Relaxed surfaces of AlGa3As4 (P-43m)

Miller indices refer to the conventional cell with roughly a = 5.7 Å. A slab's termination, or an adsorbate's site, needn't be the most stable one. Unless it was free, the lattice is the bulk crystal's, which may come from another functional.

A (110) slab (3 Al, 12 As and 9 Ga atoms), relaxed in r2SCAN+rVV10 with the first 8 atoms held:
24
Lattice="5.6514 0 0 0 7.9922 0 0 0 23.9313" pbc="T T F"
As 1.412 0 10.968
Ga 2.826 1.998 10.967
As 1.412 3.996 10.966
Ga 2.826 5.994 10.967
Al 0 0 12.965
As 4.239 1.997 12.965
Ga 0 3.996 12.965
As 4.239 5.995 12.965
As 1.248 0 6.743
As 1.268 3.996 6.754
Ga 2.437 1.991 7.424
Ga 2.437 6.001 7.424
Ga 0.045 0 8.904
Al 0.049 3.996 8.893
As 4.278 1.999 8.982
As 4.278 5.993 8.982
As 1.446 0 14.953
Ga 2.872 2 15.033
As 1.444 3.996 14.963
Ga 2.872 5.992 15.033
Ga 5.267 0 16.531
Al 5.256 3.996 16.527
As 4.073 1.993 17.191
As 4.073 5.999 17.191

A (100) slab (3 Al, 12 As and 9 Ga atoms), relaxed in r2SCAN+rVV10:
24
Lattice="5.6514 0 0 0 5.6514 0 0 0 30.8941" pbc="T T F"
Ga 2.826 0 8.134
As 4.434 1.613 8.261
As 1.218 4.038 8.261
Al 0 0 9.76
Ga 2.826 2.826 9.789
As 1.407 1.404 11.209
As 4.244 4.247 11.209
Ga 2.826 0 12.623
Ga 0 2.826 12.62
As 4.24 1.413 14.036
As 1.412 4.239 14.036
Al 0 0 15.447
Ga 2.826 2.826 15.447
As 1.413 1.412 16.858
As 4.239 4.24 16.858
Ga 2.826 0 18.274
Ga 0 2.826 18.271
As 4.247 1.407 19.685
As 1.404 4.244 19.685
Al 0 0 21.134
Ga 2.826 2.826 21.105
As 1.613 1.218 22.633
As 4.038 4.434 22.633
Ga 0 2.826 22.76

A (210) slab (5 Al, 20 As and 15 Ga atoms), relaxed in r2SCAN+rVV10 with the first 18 atoms held:
40
Lattice="5.6514 0 0 0 12.6368 0 0 0 27.8405" pbc="T T F"
As 1.412 5.686 11.394
As 4.239 12.004 11.393
Ga 0 1.264 12.025
Ga 2.826 7.582 12.025
As 4.239 3.16 12.657
As 1.412 9.478 12.656
Al 0 5.055 13.288
Ga 2.826 11.373 13.288
As 1.412 0.632 13.921
As 4.239 6.949 13.92
Ga 2.826 2.527 14.552
Ga 0 8.846 14.552
As 1.412 4.423 15.183
As 4.239 10.742 15.184
Al 0 0 15.816
Ga 2.826 6.318 15.816
As 4.239 1.895 16.447
As 1.412 8.214 16.449
As 3.967 0.798 7.452
Ga 5.599 11.935 8.078
Al 5.178 2.499 8.721
As 4.012 4.575 8.656
As 1.555 10.476 8.814
Ga 2.748 12.558 9.517
Ga 5.231 6.238 9.911
As 4.04 8.295 9.978
As 1.411 1.911 10.119
Ga 2.854 3.827 10.714
Al 5.62 10.008 10.744
Ga 0.023 3.759 17.121
Ga 2.787 10.215 17.08
As 4.251 5.687 17.71
Ga 2.396 1.362 17.915
As 1.221 11.934 17.86
Al 5.586 7.67 18.344
As 4.385 9.752 19.017
Ga 2.375 5.083 19.104
As 1.188 3.022 19.183
Ga 2.785 8.292 19.752
As 1.156 6.782 20.376

A (331) slab (8 Al, 32 As and 24 Ga atoms), relaxed in r2SCAN+rVV10 with the first 24 atoms held:
64
Lattice="7.9922 0 0 3.9961 17.4187 0 0 0 24.636" pbc="T T F"
As 1.997 2.293 10.86
As 5.995 2.293 10.86
As 3.996 11.001 10.858
As 7.992 11 10.86
Ga 3.996 3.667 11.183
Al 7.992 3.667 11.183
Ga 5.994 12.376 11.183
Ga 9.99 12.376 11.183
As 1.997 7.793 12.156
As 5.995 7.793 12.156
As 3.996 16.501 12.155
As 7.992 16.501 12.157
Ga 1.998 0.458 12.48
Ga 5.994 0.458 12.48
Ga 3.996 9.168 12.48
Al 7.992 9.168 12.48
As 3.996 4.583 13.453
As 7.992 4.583 13.451
As 5.995 13.294 13.453
As 9.989 13.294 13.453
Ga 1.998 5.959 13.777
Ga 5.994 5.959 13.777
Ga 3.996 14.668 13.777
Al 7.992 14.668 13.777
As 1.989 3.03 6.755
As 6.003 3.03 6.755
Al 3.996 4.024 7.64
Ga 7.992 4.017 7.666
As 1.993 8.585 7.985
As 5.999 8.585 7.985
As 7.992 17.193 8.069
Ga 2.143 1.282 8.522
Ga 5.849 1.282 8.522
As 7.992 0.101 8.789
Al 3.996 9.571 8.909
Ga 7.992 9.583 8.907
As 6.029 14.052 9.441
As 9.955 14.052 9.441
As 3.996 5.515 9.562
As 7.992 5.523 9.582
Ga 2.004 6.921 9.807
Ga 5.988 6.921 9.807
Al 3.996 15.334 9.919
Ga 7.992 15.52 9.861
Ga 6.078 11.284 14.671
Ga 9.907 11.284 14.671
As 1.994 1.401 14.753
As 5.998 1.401 14.753
As 7.992 9.878 14.907
As 3.996 10.05 14.876
Al 3.996 2.757 15.147
Ga 7.992 2.765 15.151
Ga 5.999 16.652 15.815
Ga 9.985 16.652 15.815
Al 3.996 7.83 15.911
As 1.834 6.896 16.096
As 6.158 6.896 16.096
As 3.996 15.336 16.165
As 7.992 15.335 16.175
Ga 2.013 4.706 17.109
Ga 5.979 4.706 17.109
Ga 7.992 8.474 17.242
As 3.996 3.406 17.529
As 7.992 3.428 17.532

A (310) slab (12 Al, 48 As and 36 Ga atoms), relaxed in r2SCAN+rVV10:
96
Lattice="11.3027 0 0 0 17.8712 0 0 0 24.6637" pbc="T T F"
As 4.798 4.763 7.009
As 4.802 13.692 7.015
As 1.344 2.81 7.622
As 6.615 3.117 7.588
As 1.334 11.768 7.603
As 6.599 12.024 7.58
Ga 2.22 0.611 7.719
Ga 2.196 9.554 7.726
Al 5.349 6.712 8.296
Ga 5.357 15.631 8.286
Ga 0.493 16.822 8.338
Al 0.451 7.876 8.373
As 9.721 0.101 8.51
As 9.687 9.052 8.502
Ga 2.999 4.256 8.682
As 4.349 8.903 8.69
Ga 2.987 13.19 8.69
As 4.352 17.811 8.702
Ga 8.042 4.287 9.1
Ga 8.041 13.207 9.075
Al 11.273 1.81 9.434
Ga 11.269 10.753 9.417
Al 5.701 1.87 9.564
As 1.557 6.126 9.63
Ga 5.711 10.81 9.589
As 1.57 15.074 9.635
As 7.158 6.382 9.819
As 7.163 15.298 9.82
As 9.901 3.583 10.477
Ga 8.64 8.215 10.516
As 9.892 12.519 10.467
Ga 8.644 17.146 10.511
As 4.264 3.526 10.647
Ga 2.915 7.995 10.568
Ga 2.915 16.932 10.589
As 4.263 12.469 10.651
As 1.421 0.911 11.311
As 1.419 9.834 11.304
As 7.074 0.949 11.393
Ga 0.063 5.34 11.417
As 7.075 9.888 11.418
Al 0.059 14.28 11.4
Ga 5.694 5.33 11.544
Al 5.702 14.268 11.54
Ga 8.47 2.729 12.308
As 9.964 7.156 12.274
Ga 2.816 11.555 12.349
Ga 8.468 11.678 12.315
As 9.955 16.088 12.275
Ga 2.818 2.632 12.356
As 4.304 7.144 12.389
As 4.313 16.077 12.39
Ga 0.043 0.032 13.119
Al 0.05 8.965 13.123
Ga 5.714 0.021 13.246
As 1.423 13.345 13.246
As 1.423 4.412 13.271
Al 5.71 8.953 13.264
As 7.072 4.451 13.353
As 7.07 13.398 13.36
As 9.916 1.835 14.017
As 9.914 10.764 14.012
Ga 8.566 6.3 14.075
Ga 2.988 15.017 14.147
Ga 8.566 15.237 14.096
As 4.249 1.779 14.187
Ga 2.993 6.086 14.153
As 4.241 10.713 14.197
As 1.512 7.934 14.844
As 1.506 16.85 14.845
As 7.221 8.159 15.029
As 7.209 17.107 15.034
Al 0.05 3.491 15.1
Ga 0.059 12.423 15.074
Al 5.622 3.551 15.23
Ga 5.618 12.48 15.247
Ga 2.39 1.074 15.563
Ga 2.39 10.026 15.589
Ga 8.651 1.106 15.982
As 10.003 5.421 15.962
Ga 8.639 10.042 15.974
As 10 14.33 15.973
As 4.069 5.26 16.153
As 4.036 14.181 16.162
Ga 6.144 6.41 16.325
Al 6.102 15.357 16.291
Ga 11.009 7.601 16.378
Al 11 16.52 16.368
Ga 7.871 4.75 16.945
Ga 7.848 13.678 16.938
As 6.995 2.551 17.042
As 0.964 2.244 17.076
As 0.947 11.209 17.083
As 6.986 11.465 17.061
As 10.453 9.541 17.649
As 10.449 0.598 17.655

A (110) slab (6 Al, 24 As and 18 Ga atoms), relaxed in r2SCAN+rVV10:
48
Lattice="7.9922 0 0 0 11.3027 0 0 0 25.9305" pbc="T T F"
As 0 10.02 6.715
As 3.996 9.991 6.75
Ga 1.982 8.912 7.418
Ga 6.01 8.912 7.418
As 2.004 1.502 8.682
As 5.988 1.502 8.682
Ga 0 0.112 8.832
Al 3.996 0.087 8.845
As 1.992 6.983 8.939
As 6 6.983 8.939
Ga 0 5.763 9.473
Al 3.996 5.771 9.458
Ga 2.005 2.576 10.813
Ga 5.987 2.576 10.813
As 0 9.855 10.852
As 3.996 9.853 10.86
As 0 4.017 11.067
As 3.996 4.028 11.054
Ga 1.996 8.455 11.059
Ga 5.997 8.455 11.059
As 1.996 1.302 12.938
As 5.997 1.302 12.938
Al 0 11.177 12.905
Ga 3.996 11.185 12.909
Al 0 5.526 13.025
Ga 3.996 5.534 13.021
As 1.996 6.954 12.993
As 5.997 6.954 12.993
Ga 1.996 2.803 14.871
Ga 5.997 2.803 14.871
As 0 9.668 14.863
As 3.996 9.679 14.876
As 0 4.203 15.078
As 3.996 4.202 15.07
Ga 2.005 8.227 15.118
Ga 5.987 8.227 15.118
Ga 0 0.111 16.457
Al 3.996 0.119 16.472
As 1.992 1.332 16.991
As 6 1.332 16.991
Al 3.996 5.738 17.086
Ga 0 5.763 17.098
As 2.004 7.153 17.248
As 5.988 7.153 17.248
Ga 1.982 3.26 18.512
Ga 6.01 3.26 18.512
As 3.996 4.34 19.181
As 0 4.369 19.216
